Relaxed surfaces of Y5Pd2Te2 (Cmcm)

Miller indices refer to the conventional cell with roughly a = 4.1 Å, b = 15.4 Å, c = 15.2 Å. A slab's termination, or an adsorbate's site, needn't be the most stable one. Unless it was free, the lattice is the bulk crystal's, which may come from another functional.

A (001) slab (4 Pd, 4 Te and 10 Y atoms, net moment 0.6 μB), relaxed in RPBE:
18
Lattice="4.1544 0 0 2.0772 7.7692 0 0 0 29.2474" pbc="T T F"
Te 4.154 1.664 7.725
Y 2.077 3.793 8.985
Y 4.154 7.303 8.987
Pd 4.154 4.646 10.798
Pd 2.077 6.481 10.8
Y 4.154 1.66 10.91
Y 2.077 3.915 12.768
Y 4.154 7.166 12.782
Te 4.154 1.765 14.081
Te 2.077 6.004 15.167
Y 2.077 0.603 16.465
Y 4.154 3.854 16.479
Y 2.077 6.109 18.337
Pd 4.154 1.289 18.448
Pd 2.077 3.124 18.45
Y 2.077 0.466 20.26
Y 4.154 3.976 20.262
Te 2.077 6.106 21.522

A (001) slab with OH added as an adsorbate (1 H, 1 O, 8 Pd, 8 Te and 20 Y atoms, net moment 0.9 μB), relaxed in RPBE with the first 18 atoms held:
38
Lattice="2.0772 7.7692 0 -8.3088 0 0 0 0 29.2474" pbc="T T F"
Te -4.154 1.664 6.475
Te 0 1.664 6.475
Y -6.232 3.793 7.735
Y -2.077 3.793 7.735
Y -4.154 7.303 7.737
Y 0 7.303 7.737
Pd -4.154 4.646 9.548
Pd 0 4.646 9.548
Pd -6.232 6.481 9.55
Pd -2.077 6.481 9.55
Y -4.154 1.66 9.66
Y 0 1.66 9.66
Y -6.232 3.915 11.518
Y -2.077 3.915 11.518
Y -4.154 7.166 11.532
Y 0 7.166 11.532
Te -4.154 1.765 12.831
Te 0 1.765 12.831
Te -6.227 6 13.924
Te -2.084 6 13.924
Y -6.24 0.606 15.233
Y -2.057 0.597 15.218
Y -4.132 3.832 15.236
Y -0.025 3.865 15.22
Y -6.187 6.103 17.109
Y -2.118 6.107 17.105
Pd -4.172 1.262 17.158
Pd 0.04 1.299 17.224
Pd -2.103 3.107 17.214
Pd -6.217 3.161 17.152
Y -2.049 0.435 18.964
Y -0.029 3.997 18.962
Y -6.157 0.597 19.218
Y -4.223 3.826 19.213
Te -6.218 6.143 20.298
Te -2.093 6.05 20.292
O -5.208 2.223 20.501
H -5.247 2.264 21.47

A (001) slab with OH added as an adsorbate (1 H, 1 O, 8 Pd, 8 Te and 20 Y atoms, net moment 0.8 μB), relaxed in RPBE with the first 18 atoms held:
38
Lattice="2.0772 7.7692 0 -8.3088 0 0 0 0 29.2474" pbc="T T F"
Te -4.154 1.664 6.475
Te 0 1.664 6.475
Y -6.232 3.793 7.735
Y -2.077 3.793 7.735
Y -4.154 7.303 7.737
Y 0 7.303 7.737
Pd -4.154 4.646 9.548
Pd 0 4.646 9.548
Pd -6.232 6.481 9.55
Pd -2.077 6.481 9.55
Y -4.154 1.66 9.66
Y 0 1.66 9.66
Y -6.232 3.915 11.518
Y -2.077 3.915 11.518
Y -4.154 7.166 11.532
Y 0 7.166 11.532
Te -4.154 1.765 12.831
Te 0 1.765 12.831
Te -6.242 5.997 13.922
Te -2.074 6.006 13.936
Y -6.22 0.588 15.246
Y -2.096 0.611 15.227
Y -0.038 3.844 15.241
Y -4.12 3.852 15.227
Pd -6.223 3.179 17.04
Y -6.227 6.13 17.097
Y -2.09 6.075 17.136
Pd -4.187 1.279 17.208
Pd 0.023 1.304 17.197
Pd -2.089 3.114 17.252
Y -2.101 0.458 18.987
Y -4.301 3.867 19.126
Y 0.14 3.901 19.096
Y -6.221 0.583 19.178
O -6.247 2.635 20.246
Te -2.103 6.007 20.278
Te -6.229 6.214 20.324
H -6.262 2.768 21.211

A (001) slab with O2H added as an adsorbate (1 H, 2 O, 8 Pd, 8 Te and 20 Y atoms, net moment 0.3 μB), relaxed in RPBE with the first 18 atoms held:
39
Lattice="2.0772 7.7692 0 -8.3088 0 0 0 0 29.2474" pbc="T T F"
Te -4.154 1.664 6.475
Te 0 1.664 6.475
Y -6.232 3.793 7.735
Y -2.077 3.793 7.735
Y -4.154 7.303 7.737
Y 0 7.303 7.737
Pd -4.154 4.646 9.548
Pd 0 4.646 9.548
Pd -6.232 6.481 9.55
Pd -2.077 6.481 9.55
Y -4.154 1.66 9.66
Y 0 1.66 9.66
Y -6.232 3.915 11.518
Y -2.077 3.915 11.518
Y -4.154 7.166 11.532
Y 0 7.166 11.532
Te -4.154 1.765 12.831
Te 0 1.765 12.831
Te -2.067 5.973 13.947
Te -6.255 5.995 13.963
Y -6.255 0.549 15.219
Y -4.171 3.841 15.245
Y -2.09 0.597 15.28
Y 0.031 3.797 15.293
Pd -4.236 1.201 17.028
Y -2.101 6.013 17.134
Pd 0.05 1.306 17.196
Pd -2.082 3.051 17.204
Pd -6.191 3.162 17.18
Y -6.201 6.165 17.199
Y -2.388 0.614 19.17
Y -4.14 3.788 19.244
Y 0.136 3.83 19.192
Y -6.017 0.719 19.481
O -4.102 1.779 19.974
Te -2.061 5.924 20.338
Te -6.222 6.25 20.302
O -7.199 2.349 20.59
H -7.057 2.538 21.533
